Relaxed structures from a DFT study of an O vacancy in a stack of amorphous Al2O3 between Mo(110) electrodes

They can include metastable forms and reference structures, such as a clean host or a free molecule. Learned potentials proposed many of the starting structures, and made any amorphous part.

A periodic cell (Al66Mo80O98), relaxed in r2SCAN:
244
Lattice="10.3305 0 0 -0.961 10.8722 0 0.2817 -0.5914 27.2371" pbc="T T T"
Mo 1.252 0.729 0.04
Mo 8.732 4.193 0.039
Mo 3.196 8.209 0.025
Mo 8.312 9.538 0.003
Mo 8.93 1.417 0.075
Mo 3.636 2.81 0.086
Mo 6.095 4.96 0.107
Mo 0.821 6.147 0.063
Mo 8.541 6.856 0.076
Mo 5.458 10.549 0.057
Mo 7.766 0.493 2.205
Mo 5.096 1.174 2.199
Mo 2.478 1.816 2.176
Mo -0.143 2.503 2.21
Mo 7.514 3.168 2.22
Mo 4.877 3.885 2.188
Mo 2.253 4.527 2.195
Mo -0.36 5.168 2.204
Mo 7.291 5.935 2.221
Mo 4.621 6.591 2.217
Mo 1.987 7.224 2.194
Mo -0.639 7.918 2.208
Mo 7.018 8.64 2.151
Mo 4.368 9.326 2.169
Mo 1.758 9.965 2.164
Mo -0.869 10.645 2.217
Mo 3.916 0.133 4.419
Mo 1.287 0.775 4.444
Mo 8.959 1.47 4.446
Mo 6.318 2.172 4.428
Mo 3.674 2.836 4.436
Mo 1.044 3.489 4.412
Mo 8.729 4.194 4.438
Mo 6.082 4.875 4.437
Mo 3.445 5.543 4.431
Mo 0.809 6.228 4.409
Mo 8.482 6.921 4.396
Mo 5.825 7.614 4.429
Mo 3.2 8.286 4.435
Mo 0.569 8.943 4.438
Mo 8.238 9.638 4.44
Mo 5.598 10.326 4.42
Mo 2.249 4.558 6.648
Mo -0.39 5.176 6.62
Mo 7.271 5.889 6.616
Mo -0.621 7.931 6.642
Mo 7.026 8.652 6.638
Mo 7.767 0.478 6.676
Mo 5.143 1.117 6.652
Mo 2.486 1.825 6.69
Mo -0.148 2.497 6.669
Mo 7.546 3.194 6.689
Mo 4.905 3.849 6.701
Mo 4.668 6.602 6.655
Mo 1.992 7.241 6.664
Mo 4.382 9.297 6.66
Mo 1.761 9.954 6.687
Mo -0.884 10.663 6.658
Mo 8.486 6.861 8.646
Mo 3.381 5.471 8.738
Mo 3.911 0.11 8.84
Mo 9.106 1.531 8.825
Mo 3.72 2.781 8.815
Mo 5.796 7.586 8.754
Mo 0.511 8.994 8.802
Mo 1.354 0.729 8.913
Mo 0.974 3.665 8.888
Mo 8.71 4.242 8.863
Mo 0.727 6.267 8.913
Mo 3.185 8.142 8.87
Mo 5.656 10.401 8.914
Mo 6.297 2.209 8.969
Mo 6.09 4.849 8.959
Mo 8.25 9.625 8.97
O 2.73 4.041 10.235
O 9.802 3.086 10.268
O 1.358 7.707 10.404
O 4.423 7.74 10.723
O 4.006 -0.207 11.025
O 1.183 1.026 11.04
Al 8.314 7.756 11.038
Al 7.825 0.492 11.057
O 5.645 5.005 11.089
Al 4.454 9.511 11.149
Al 9.485 10.442 11.149
Al 5.028 1.442 11.152
Al 6.924 3.823 11.554
Al 5.391 6.605 11.638
O 3.487 1.981 11.902
O 8.019 2.168 11.872
Al 2.607 3.457 11.888
Al 2.561 0.364 11.977
O 8.502 4.679 12.072
O 6.969 7.288 12.074
Al 0.816 8.016 12.082
Al 9.586 3.208 12.159
O 0.507 9.729 12.161
O 9.077 -0.144 12.309
O 9.538 7.29 12.353
O 0.97 3.655 12.531
O 5.92 0.993 12.73
O 4.047 9.382 12.922
O 6.267 3.489 13.27
Al 8.951 5.847 13.313
O 4.903 6.876 13.339
O 3.271 4.174 13.381
O 1.847 7.585 13.514
Al 7.394 2.09 13.599
O 3.022 0.224 13.736
Al 4.827 0.122 13.802
Al 6.605 7.386 13.833
Al 3.6 7.969 13.825
O 9.033 2.912 13.975
Al 7.917 10.35 14.01
Al 4.793 3.726 14.238
Al 1.589 4.325 14.179
O 0.115 5.564 14.239
O 6.985 8.952 14.294
O 7.63 6.103 14.496
O 7.765 0.719 14.707
O 10.451 -0.303 14.899
Al 1.139 6.79 15.03
Al 1.911 -0.124 15.066
O 4.611 2.241 15.161
O 1.026 3.117 15.272
O 5.188 5.095 15.328
O 2.381 5.585 15.35
O 4.399 10.434 15.341
O 3.815 7.852 15.577
Al 9.568 3.278 15.67
O 1.681 9.343 15.868
Al 3.926 6.116 16.023
Al 6.935 -0.085 16.126
Al 6.832 5.352 16.123
O 7.906 3.838 16.223
O 2.083 1.143 16.267
Al 9.891 -0.029 16.597
Al 3.758 1.637 16.556
O 0.441 7.082 16.647
Al 3.526 9.451 16.624
O 7.469 9.916 16.704
O 9.768 1.744 16.878
O 6.73 6.912 16.979
Al 1.376 2.706 17.073
O 0.215 4.155 17.23
O 6.785 1.254 17.297
Al 0.853 8.663 17.373
O 4.249 0.277 17.537
O 5.204 9.533 17.539
Al 6.996 2.978 17.605
Al 6.726 8.525 17.612
O -0.269 10.016 17.59
O 3.142 2.899 17.694
O 6.023 4.415 17.684
O 4.014 6.176 17.729
Al 0.377 5.734 17.903
O 2.612 8.661 18.08
Al 5.708 0.329 18.632
Al 9.522 1.927 18.671
O 8.272 3.146 18.897
Al 5.285 5.508 18.871
O 1.714 6.192 18.994
Al 3.244 7.179 18.98
O 0.844 2.34 19.082
O 9.48 5.941 19.134
O 9.374 0.272 19.192
O 0.355 8.425 19.182
O 5.522 2.15 19.27
Al 3.94 2.934 19.279
O 7.333 8.563 19.299
Al -0.561 9.94 19.439
Al 2.195 9.649 19.631
Al 8.366 4.747 19.686
O 4.939 7.151 19.74
O 3.945 4.599 19.852
O 3.751 10.295 19.936
O 1.875 -0.072 20.039
O 6.921 0.296 20.048
O 6.688 5.223 20.073
Al 0.813 7.045 20.316
Al 7.388 10.139 20.363
Al 1.552 1.604 20.523
Al 6.431 7.631 20.62
O 2.354 8.163 20.59
O 3.216 2.12 20.708
Al 6.487 1.881 20.888
O 9.026 9.831 21.15
O 9.117 4.589 21.339
Al 3.211 5.028 21.428
Al 4.725 10.086 21.393
O 8.085 2.058 21.503
O 6.271 9.183 21.459
O 5.611 3.296 21.64
O -0.358 7.466 21.623
O 1.905 6.142 21.681
Al 6.158 4.982 21.915
O 7.266 6.622 21.94
O 0.551 2.039 21.972
Al 9.333 2.994 22.119
O 4.593 5.859 22.147
Al 8.971 6.16 22.141
O 5.394 0.853 22.166
Al 4.174 2.425 22.266
Al 2.635 7.723 22.368
O 3.897 8.967 22.507
O 2.919 3.741 22.595
Al -0.47 9.074 22.583
O 1.363 -0.279 23.437
O 1.217 8.311 23.498
Al 0.665 1.324 23.669
O 8.388 8.881 23.652
O 9.253 3.499 23.807
O 6.154 4.728 23.77
O 8.912 6.153 23.889
O 4.368 2.174 24.035
Al 4.775 5.982 23.959
O 5.848 7.414 24.025
O 5.748 10.235 23.998
Al 5.484 0.713 24.078
O 9.281 0.953 24.071
O 3.318 7.143 24.081
Al 7.593 7.329 24.166
Al 4.608 8.781 24.205
Al 2.362 3.941 24.292
Al 7.478 10.285 24.256
O 1.156 5.304 24.465
O 6.711 1.966 24.725
O 1.464 2.486 24.729
Al 1.502 9.82 24.713
O 3.306 10.25 24.706
Al 5.467 3.423 24.862
O 3.895 4.667 24.922
Al 9.729 4.885 24.908
Al 1.665 7.026 24.887
Al 8.454 2.363 24.98
O 7.748 7.436 25.962
O 4.928 8.463 26.035
O 7.508 10.153 26.014
Mo 4.147 -0.36 27.099
Mo 1.273 2.806 27.073
Mo 3.751 4.991 27.136
Mo 6.557 1.703 27.175
Mo 6.092 7.038 27.216
Mo 0.866 8.386 27.158
